Relaxed surfaces of Ba2NiWO6 (Fm-3m)

Miller indices refer to the conventional cell with roughly a = 8.1 Å. A slab's termination, or an adsorbate's site, needn't be the most stable one. Unless it was free, the lattice is the bulk crystal's, which may come from another functional.

A (111) slab (8 Ba, 4 Ni, 24 O and 4 W atoms, net moment 4 μB), relaxed in r2SCAN+U:
40
Lattice="5.7184 0 0 0 9.9045 0 0 0 25.1381" pbc="T T F"
Ni 5.705 9.897 8.547
O 0.009 1.754 9.009
Ba 5.714 6.498 9.045
O 1.493 9.005 9.035
O 4.181 9.022 9.011
Ba 2.846 1.783 9.146
O 1.357 4.091 9.176
O 4.36 4.085 9.168
O 2.858 6.704 9.183
W 5.715 3.358 10.151
W 2.849 8.204 10.217
O 1.365 2.484 11.326
O 4.353 2.483 11.325
O 5.712 4.9 11.345
O 1.474 7.489 11.339
O 4.242 7.501 11.329
O 2.851 9.858 11.284
Ba 2.857 4.925 11.365
Ba 5.71 0.041 11.589
Ni 2.857 1.654 12.574
Ni 5.715 6.607 12.582
Ba 5.718 3.274 13.574
O 1.363 0.817 13.83
O 4.352 0.83 13.837
O 1.479 5.715 13.821
O 4.244 5.716 13.839
Ba 2.862 8.281 13.798
O 5.705 8.31 13.815
O 2.862 3.357 13.863
W 2.852 5.005 14.946
W 0 9.848 15.012
Ba 2.856 1.532 15.986
O 2.855 6.503 15.98
O 1.352 9.102 15.983
O 4.359 9.122 15.989
O 1.491 4.198 16.119
O 4.19 4.185 16.146
Ba 5.71 6.709 16.125
O 0.012 1.538 16.167
Ni 5.704 3.301 16.63

A (111) slab with H added as an adsorbate (8 Ba, 1 H, 4 Ni, 24 O and 4 W atoms, net moment 1 μB), relaxed in r2SCAN+U with the first 11 atoms held:
41
Lattice="5.7184 0 0 0 9.9045 0 0 0 25.1381" pbc="T T F"
Ni 5.713 9.896 7.179
O 5.716 1.738 7.769
Ba 5.715 6.497 7.804
O 1.495 9.018 7.776
O 4.202 9.035 7.773
Ba 2.855 1.766 7.924
O 1.352 4.083 7.913
O 4.362 4.083 7.911
O 2.862 6.709 7.911
W 5.714 3.354 8.894
W 2.854 8.204 8.947
O 2.841 9.85 10.042
O 1.36 2.48 10.073
O 4.349 2.47 10.063
Ba 2.864 4.923 10.133
O 5.715 4.887 10.104
O 1.474 7.481 10.063
O 4.24 7.496 10.058
Ba 5.707 0.05 10.301
Ni 2.843 1.651 11.317
Ni 5.695 6.606 11.347
Ba 5.699 3.277 12.354
Ba 2.835 8.281 12.429
O 2.888 3.371 12.548
O 0.009 8.345 12.495
O 1.315 0.842 12.596
O 4.307 0.804 12.58
O 4.271 5.835 12.646
O 1.49 5.784 12.668
W 2.839 4.945 13.702
W 5.67 9.811 13.74
Ba 2.793 1.523 14.711
O 4.307 8.982 14.671
O 1.325 9.092 14.714
O 5.594 1.484 14.916
O 1.435 4.06 14.862
O 4.165 4.192 14.9
Ba 5.712 6.62 14.868
H 2.971 7.468 15.032
O 2.722 6.531 15.083
Ni 5.645 3.243 15.494

A (111) slab with H added as an adsorbate (8 Ba, 1 H, 4 Ni, 24 O and 4 W atoms, net moment 1 μB), relaxed in r2SCAN+U with the first 11 atoms held:
41
Lattice="5.7184 0 0 0 9.9045 0 0 0 25.1381" pbc="T T F"
Ni 5.713 9.896 7.179
O 5.716 1.738 7.769
Ba 5.715 6.497 7.804
O 1.495 9.018 7.776
O 4.202 9.035 7.773
Ba 2.855 1.766 7.924
O 1.352 4.083 7.913
O 4.362 4.083 7.911
O 2.862 6.709 7.911
W 5.714 3.354 8.894
W 2.854 8.204 8.947
O 2.85 9.858 10.038
O 1.348 2.464 10.079
O 4.344 2.468 10.068
Ba 2.855 4.913 10.138
O 5.708 4.897 10.074
O 1.467 7.505 10.062
O 4.239 7.514 10.072
Ba 0.015 0.042 10.278
Ni 2.838 1.67 11.305
Ni 5.71 6.6 11.336
Ba 5.699 3.351 12.403
Ba 2.841 8.229 12.443
O 4.39 0.793 12.534
O 1.477 5.739 12.503
O 4.214 5.759 12.543
O 1.434 0.733 12.645
O 2.849 3.353 12.551
O 0.047 8.332 12.631
W 5.631 0.051 13.707
W 2.818 4.989 13.701
O 5.705 1.643 14.734
O 1.421 4.166 14.716
O 4.208 4.172 14.741
O 2.792 6.544 14.689
O 4.334 9.176 14.735
Ba 2.798 1.695 14.821
Ba 5.623 6.668 14.851
O 1.314 9.141 15.015
H 2.161 8.672 15.055
Ni 5.68 3.347 15.805

A (111) slab with H added as an adsorbate (8 Ba, 1 H, 4 Ni, 24 O and 4 W atoms, net moment 1 μB), relaxed in r2SCAN+U with the first 11 atoms held:
41
Lattice="5.7184 0 0 0 9.9045 0 0 0 25.1381" pbc="T T F"
Ni 5.713 9.896 7.179
O 5.716 1.738 7.769
Ba 5.715 6.497 7.804
O 1.495 9.018 7.776
O 4.202 9.035 7.773
Ba 2.855 1.766 7.924
O 1.352 4.083 7.913
O 4.362 4.083 7.911
O 2.862 6.709 7.911
W 5.714 3.354 8.894
W 2.854 8.204 8.947
O 4.253 7.504 10.039
O 2.851 9.853 10.031
O 1.371 2.487 10.078
O 4.344 2.494 10.097
Ba 2.848 4.938 10.113
O 5.712 4.89 10.085
O 1.482 7.482 10.067
Ba 5.707 0.033 10.283
Ni 2.85 1.617 11.329
Ni 0.014 6.588 11.326
Ba 0.014 3.266 12.357
O 1.36 0.789 12.533
O 4.135 5.827 12.487
Ba 2.846 8.232 12.486
O 0.003 8.31 12.5
O 4.342 0.79 12.562
O 1.388 5.683 12.639
O 2.794 3.273 12.812
W 2.939 4.961 13.698
W 0.009 9.823 13.697
O 4.569 4.295 14.746
O 4.391 9.046 14.695
O 1.373 9.079 14.675
Ba 2.88 1.366 14.777
O 0.023 1.527 14.832
Ba 0.021 6.698 14.808
O 2.674 6.2 15.009
Ni 0.013 3.21 15.614
O 1.828 3.769 15.565
H 2.128 4.526 16.084

A (111) slab with H added as an adsorbate (8 Ba, 1 H, 4 Ni, 24 O and 4 W atoms, net moment 1 μB), relaxed in r2SCAN+U with the first 11 atoms held:
41
Lattice="5.7184 0 0 0 9.9045 0 0 0 25.1381" pbc="T T F"
Ni 5.713 9.896 7.179
O 5.716 1.738 7.769
Ba 5.715 6.497 7.804
O 1.495 9.018 7.776
O 4.202 9.035 7.773
Ba 2.855 1.766 7.924
O 1.352 4.083 7.913
O 4.362 4.083 7.911
O 2.862 6.709 7.911
W 5.714 3.354 8.894
W 2.854 8.204 8.947
O 4.246 7.501 10.05
O 1.359 2.463 10.071
O 4.353 2.459 10.07
Ba 2.854 4.923 10.138
O 5.711 4.884 10.077
O 1.468 7.495 10.055
O 2.85 9.851 10.074
Ba 5.711 0.066 10.281
Ni 2.857 1.677 11.334
Ni 5.714 6.556 11.297
Ba 5.714 3.326 12.353
O 2.864 3.361 12.526
O 1.47 5.748 12.526
O 4.235 5.749 12.527
Ba 2.858 8.18 12.522
O 5.706 8.299 12.485
O 1.312 0.887 12.708
O 4.387 0.867 12.697
W 2.852 4.965 13.706
W 5.717 9.693 13.69
Ba 2.853 1.566 14.733
O 1.484 4.175 14.75
O 2.851 6.504 14.69
O 1.356 9.051 14.714
O 4.374 9.078 14.75
O 4.207 4.186 14.77
Ba 5.714 6.516 14.864
O 0.028 1.303 15.389
Ni 5.7 3.208 15.447
H 0.027 0.691 16.132

A (111) slab with H added as an adsorbate (8 Ba, 1 H, 4 Ni, 24 O and 4 W atoms, net moment 1 μB), relaxed in r2SCAN+U with the first 11 atoms held:
41
Lattice="5.7184 0 0 0 9.9045 0 0 0 25.1381" pbc="T T F"
Ni 5.713 9.896 7.179
O 5.716 1.738 7.769
Ba 5.715 6.497 7.804
O 1.495 9.018 7.776
O 4.202 9.035 7.773
Ba 2.855 1.766 7.924
O 1.352 4.083 7.913
O 4.362 4.083 7.911
O 2.862 6.709 7.911
W 5.714 3.354 8.894
W 2.854 8.204 8.947
O 2.867 9.848 10.042
O 1.362 2.484 10.063
O 4.352 2.477 10.071
Ba 2.85 4.927 10.096
O 5.702 4.892 10.094
O 1.465 7.482 10.052
O 4.235 7.49 10.066
Ba 0.015 0.045 10.313
Ni 2.846 1.67 11.328
Ni 5.696 6.604 11.307
Ba 5.714 3.281 12.333
O 2.845 3.394 12.546
O 0.022 8.287 12.523
Ba 2.803 8.292 12.529
O 1.415 0.833 12.563
O 1.413 5.706 12.577
O 4.177 5.771 12.608
O 4.377 0.939 12.661
W 2.8 4.996 13.668
W 5.651 9.807 13.712
Ba 2.781 1.51 14.703
O 4.197 9.02 14.662
O 1.479 3.991 14.794
O 4.182 4.174 14.829
O 2.681 6.416 14.796
Ba 5.577 6.77 14.843
O 1.192 9.287 14.927
O 5.457 1.529 15.415
Ni 5.662 3.413 15.582
H 0.005 0.89 16.086

A (111) slab with H added as an adsorbate (8 Ba, 1 H, 4 Ni, 24 O and 4 W atoms, net moment 1 μB), relaxed in r2SCAN+U with the first 11 atoms held:
41
Lattice="5.7184 0 0 0 9.9045 0 0 0 25.1381" pbc="T T F"
Ni 5.713 9.896 7.179
O 5.716 1.738 7.769
Ba 5.715 6.497 7.804
O 1.495 9.018 7.776
O 4.202 9.035 7.773
Ba 2.855 1.766 7.924
O 1.352 4.083 7.913
O 4.362 4.083 7.911
O 2.862 6.709 7.911
W 5.714 3.354 8.894
W 2.854 8.204 8.947
O 4.259 7.504 10.035
O 2.85 9.858 10.021
O 1.366 2.491 10.075
O 4.34 2.498 10.088
Ba 2.844 4.928 10.063
O 5.713 4.897 10.081
O 1.495 7.473 10.079
Ba 5.705 0.022 10.314
Ni 2.843 1.631 11.327
Ni 0.008 6.625 11.321
Ba 0.004 3.232 12.346
O 4.127 5.805 12.439
O 1.361 0.802 12.525
O 0 8.3 12.534
Ba 2.853 8.335 12.525
O 4.329 0.817 12.571
O 1.351 5.618 12.67
O 2.776 3.344 12.75
W 2.938 5.061 13.627
W 0.009 9.883 13.761
O 2.701 6.494 14.738
O 1.384 9.111 14.696
O 4.383 9.087 14.722
O 0.061 1.523 14.83
Ba 2.857 1.481 14.8
O 4.313 4.441 14.755
Ba 0.04 6.773 14.879
O 1.788 4.05 15.268
Ni 5.681 3.348 15.391
H 2.18 4.486 16.03

A (111) slab with H added as an adsorbate (8 Ba, 1 H, 4 Ni, 24 O and 4 W atoms, net moment 1 μB), relaxed in r2SCAN+U with the first 11 atoms held:
41
Lattice="5.7184 0 0 0 9.9045 0 0 0 25.1381" pbc="T T F"
Ni 5.713 9.896 7.179
O 5.716 1.738 7.769
Ba 5.715 6.497 7.804
O 1.495 9.018 7.776
O 4.202 9.035 7.773
Ba 2.855 1.766 7.924
O 1.352 4.083 7.913
O 4.362 4.083 7.911
O 2.862 6.709 7.911
W 5.714 3.354 8.894
W 2.854 8.204 8.947
O 4.261 7.509 10.035
O 2.843 9.858 10.018
O 1.367 2.489 10.071
O 4.338 2.501 10.087
O 0.002 4.898 10.083
Ba 2.845 4.928 10.063
O 1.497 7.469 10.082
Ba 5.702 0.023 10.315
Ni 2.838 1.627 11.321
Ni 0.017 6.625 11.323
Ba 0.008 3.235 12.348
O 4.138 5.803 12.408
O 1.352 0.813 12.537
O 4.315 0.79 12.54
O 0.023 8.299 12.546
Ba 2.853 8.336 12.532
O 1.377 5.628 12.723
O 2.752 3.343 12.766
W 2.995 5.057 13.636
W 5.715 9.893 13.76
O 4.41 4.351 14.653
O 4.378 9.065 14.706
O 1.368 9.164 14.732
Ba 2.896 1.508 14.791
O 5.625 1.561 14.793
O 2.812 6.484 14.761
Ba 0.073 6.776 14.878
Ni 0.138 3.363 15.421
O 1.892 4.129 15.398
H 2.34 4.581 16.12

A (111) slab with H added as an adsorbate (8 Ba, 1 H, 4 Ni, 24 O and 4 W atoms, net moment 1 μB), relaxed in r2SCAN+U with the first 11 atoms held:
41
Lattice="5.7184 0 0 0 9.9045 0 0 0 25.1381" pbc="T T F"
Ni 5.713 9.896 7.179
O 5.716 1.738 7.769
Ba 5.715 6.497 7.804
O 1.495 9.018 7.776
O 4.202 9.035 7.773
Ba 2.855 1.766 7.924
O 1.352 4.083 7.913
O 4.362 4.083 7.911
O 2.862 6.709 7.911
W 5.714 3.354 8.894
W 2.854 8.204 8.947
O 2.851 9.849 10.034
O 1.363 2.475 10.067
O 4.345 2.476 10.068
Ba 2.855 4.937 10.088
O 5.712 4.886 10.106
O 1.474 7.485 10.059
O 4.239 7.492 10.055
Ba 5.712 0.042 10.308
Ni 2.853 1.62 11.293
Ni 5.712 6.618 11.355
Ba 5.711 3.233 12.4
Ba 2.854 8.3 12.435
O 2.847 3.424 12.5
O 5.712 8.345 12.507
O 1.377 0.814 12.566
O 4.327 0.819 12.571
O 1.505 5.811 12.639
O 4.197 5.809 12.635
W 2.85 4.869 13.659
W 5.713 9.856 13.754
O 1.467 4.119 14.713
O 4.233 4.114 14.71
O 1.359 9.057 14.705
O 4.347 9.06 14.704
Ba 2.854 1.468 14.834
O 5.714 1.574 14.776
Ba 5.704 6.626 14.874
O 2.857 6.475 15.014
H 2.829 7.446 15.023
Ni 5.709 3.285 15.797

A (111) slab with H added as an adsorbate (8 Ba, 1 H, 4 Ni, 24 O and 4 W atoms, net moment 1 μB), relaxed in r2SCAN+U with the first 11 atoms held:
41
Lattice="5.7184 0 0 0 9.9045 0 0 0 25.1381" pbc="T T F"
Ni 5.713 9.896 7.179
O 5.716 1.738 7.769
Ba 5.715 6.497 7.804
O 1.495 9.018 7.776
O 4.202 9.035 7.773
Ba 2.855 1.766 7.924
O 1.352 4.083 7.913
O 4.362 4.083 7.911
O 2.862 6.709 7.911
W 5.714 3.354 8.894
W 2.854 8.204 8.947
O 4.238 7.488 10.049
O 2.85 9.848 10.041
O 1.363 2.477 10.074
O 4.342 2.479 10.074
Ba 2.853 4.939 10.095
O 5.711 4.883 10.106
O 1.474 7.481 10.056
Ba 5.71 0.042 10.319
Ni 2.848 1.621 11.315
Ni 5.706 6.619 11.359
Ba 5.702 3.243 12.369
Ba 2.85 8.29 12.427
O 2.833 3.415 12.546
O 5.705 8.345 12.472
O 1.365 0.833 12.597
O 4.332 0.836 12.603
O 4.204 5.806 12.631
O 1.473 5.803 12.65
W 2.837 4.896 13.677
W 5.71 9.818 13.772
O 1.372 8.978 14.673
O 4.329 8.994 14.672
Ba 2.858 1.457 14.811
O 1.552 4.186 14.831
O 4.156 4.189 14.799
O 5.704 1.403 14.919
Ba 5.676 6.613 14.866
O 2.858 6.521 15.001
H 2.751 7.485 14.99
Ni 5.706 3.249 15.421

A (111) slab with H added as an adsorbate (8 Ba, 1 H, 4 Ni, 24 O and 4 W atoms, net moment 1 μB), relaxed in r2SCAN+U with the first 11 atoms held:
41
Lattice="5.7184 0 0 0 9.9045 0 0 0 25.1381" pbc="T T F"
Ni 5.713 9.896 7.179
O 5.716 1.738 7.769
Ba 5.715 6.497 7.804
O 1.495 9.018 7.776
O 4.202 9.035 7.773
Ba 2.855 1.766 7.924
O 1.352 4.083 7.913
O 4.362 4.083 7.911
O 2.862 6.709 7.911
W 5.714 3.354 8.894
W 2.854 8.204 8.947
O 4.238 7.486 10.05
O 2.86 9.85 10.046
O 1.362 2.476 10.079
O 4.341 2.477 10.076
Ba 2.854 4.939 10.104
O 5.711 4.884 10.101
O 1.471 7.491 10.052
Ba 5.718 0.04 10.323
Ni 2.857 1.622 11.323
Ni 5.704 6.614 11.355
Ba 5.7 3.252 12.351
Ba 2.868 8.276 12.428
O 5.692 8.337 12.485
O 1.395 0.809 12.605
O 4.372 0.857 12.634
O 2.844 3.401 12.573
O 1.488 5.815 12.588
O 4.201 5.774 12.631
W 2.793 4.907 13.682
W 0.012 9.8 13.78
O 1.416 4.216 14.734
O 1.384 8.921 14.671
O 4.341 9.045 14.704
Ba 2.833 1.444 14.807
O 4.087 4.276 14.88
O 2.816 6.569 14.938
Ba 5.602 6.583 14.881
H 2.523 7.499 14.943
O 0.131 1.366 14.977
Ni 5.602 3.207 15.352

A (111) slab (8 Ba, 4 Ni, 24 O and 4 W atoms), relaxed in r2SCAN+U with the first 11 atoms held:
40
Lattice="5.7184 0 0 0 9.9045 0 0 0 25.1381" pbc="T T F"
Ni 5.713 9.896 7.179
O 5.716 1.738 7.769
Ba 5.715 6.497 7.804
O 1.495 9.018 7.776
O 4.202 9.035 7.773
Ba 2.855 1.766 7.924
O 1.352 4.083 7.913
O 4.362 4.083 7.911
O 2.862 6.709 7.911
W 5.714 3.354 8.894
W 2.854 8.204 8.947
O 2.851 9.854 10.029
O 1.361 2.483 10.072
O 4.349 2.483 10.072
Ba 2.855 4.925 10.109
O 5.712 4.896 10.086
O 1.473 7.489 10.067
O 4.24 7.494 10.063
Ba 5.712 0.036 10.303
Ni 2.854 1.653 11.319
Ni 5.713 6.604 11.318
Ba 5.714 3.269 12.334
Ba 2.853 8.284 12.528
O 5.713 8.313 12.55
O 1.36 0.821 12.565
O 4.347 0.822 12.565
O 2.856 3.355 12.607
O 1.47 5.717 12.572
O 4.236 5.718 12.571
W 2.852 5.004 13.69
W 5.712 9.854 13.743
Ba 2.853 1.537 14.714
O 2.848 6.5 14.725
O 1.345 9.123 14.725
O 4.354 9.127 14.723
Ba 5.708 6.71 14.833
O 5.712 1.565 14.868
O 1.498 4.18 14.86
O 4.206 4.186 14.864
Ni 5.71 3.312 15.456
